Relaxed crystal structures

Zn2GeSe4 (I-42m), relaxed in HSE06+D3:
{"group": "I-42m", "cell": {"a": 5.609, "c": 10.423}, "sites": [["Zn", "4d", 0, 0.5, 0.25], ["Ge", "2a", 0, 0, 0], ["Se", "8i", 0.2437, 0.2437, 0.3862]]}

GeSb2Se4 (R3m), relaxed in HSE06+D3:
{"group": "R3m", "cell": {"a": 3.94, "c": 39.046}, "sites": [["Ge", "3a", 0, 0, 0], ["Sb", "3a", 0, 0, 0.1389], ["Sb", "3a", 0, 0, 0.5676], ["Se", "3a", 0, 0, 0.2745], ["Se", "3a", 0, 0, 0.4329], ["Se", "3a", 0, 0, 0.6998], ["Se", "3a", 0, 0, 0.8542]]}

In2GeSe4 (C2/m), relaxed in HSE06+D3:
{"group": "C2/m", "cell": {"a": 13.91, "b": 3.953, "c": 6.717, "beta": 114.8}, "sites": [["In", "4i", 0.2708, 0, 0.2885], ["Ge", "2a", 0, 0, 0], ["Se", "4i", 0.1185, 0, 0.4465], ["Se", "4i", 0.3636, 0, 0.012]]}

Cs2GeI4 (I4/mmm), relaxed in HSE06+D3:
{"group": "I4/mmm", "cell": {"a": 5.765, "c": 18.765}, "sites": [["Cs", "4e", 0, 0, 0.3586], ["Ge", "2a", 0, 0, 0], ["I", "4c", 0, 0.5, 0], ["I", "4e", 0, 0, 0.1598]]}

Zn2GeS4 (I-42m), relaxed in HSE06+D3:
{"group": "I-42m", "cell": {"a": 5.392, "c": 9.881}, "sites": [["Zn", "4d", 0, 0.5, 0.25], ["Ge", "2a", 0, 0, 0], ["S", "8i", 0.2481, 0.2481, 0.1154]]}

Bi2GeTe4 (R-3m), relaxed in HSE06+D3:
{"group": "R-3m", "cell": {"a": 4.264, "c": 40.513}, "sites": [["Bi", "6c", 0, 0, 0.424], ["Ge", "3a", 0, 0, 0], ["Te", "6c", 0, 0, 0.1336], ["Te", "6c", 0, 0, 0.2935]]}

GeSb2Te4 (R3m), relaxed in HSE06+D3:
{"group": "R3m", "cell": {"a": 4.193, "c": 40.832}, "sites": [["Ge", "3a", 0, 0, 0], ["Sb", "3a", 0, 0, 0.1401], ["Sb", "3a", 0, 0, 0.5691], ["Te", "3a", 0, 0, 0.2775], ["Te", "3a", 0, 0, 0.4323], ["Te", "3a", 0, 0, 0.7015], ["Te", "3a", 0, 0, 0.8555]]}

GeSb2Te4 (R-3m), relaxed in HSE06+D3:
{"group": "R-3m", "cell": {"a": 4.187, "c": 39.991}, "sites": [["Ge", "3a", 0, 0, 0], ["Sb", "6c", 0, 0, 0.4239], ["Te", "6c", 0, 0, 0.133], ["Te", "6c", 0, 0, 0.2921]]}

Hg2GeSe4 (I-4), relaxed in HSE06+D3:
{"group": "I-4", "cell": {"a": 5.646, "c": 11.174}, "sites": [["Hg", "2a", 0, 0, 0], ["Hg", "2c", 0, 0.5, 0.25], ["Ge", "2b", 0, 0, 0.5], ["Se", "8g", 0.1897, 0.2636, 0.6329]]}

Bi2GeTe4 (R3m), relaxed in HSE06+D3:
{"group": "R3m", "cell": {"a": 4.268, "c": 41.399}, "sites": [["Ge", "3a", 0, 0, 0], ["Bi", "3a", 0, 0, 0.1388], ["Bi", "3a", 0, 0, 0.5704], ["Te", "3a", 0, 0, 0.2793], ["Te", "3a", 0, 0, 0.4307], ["Te", "3a", 0, 0, 0.7001], ["Te", "3a", 0, 0, 0.8557]]}
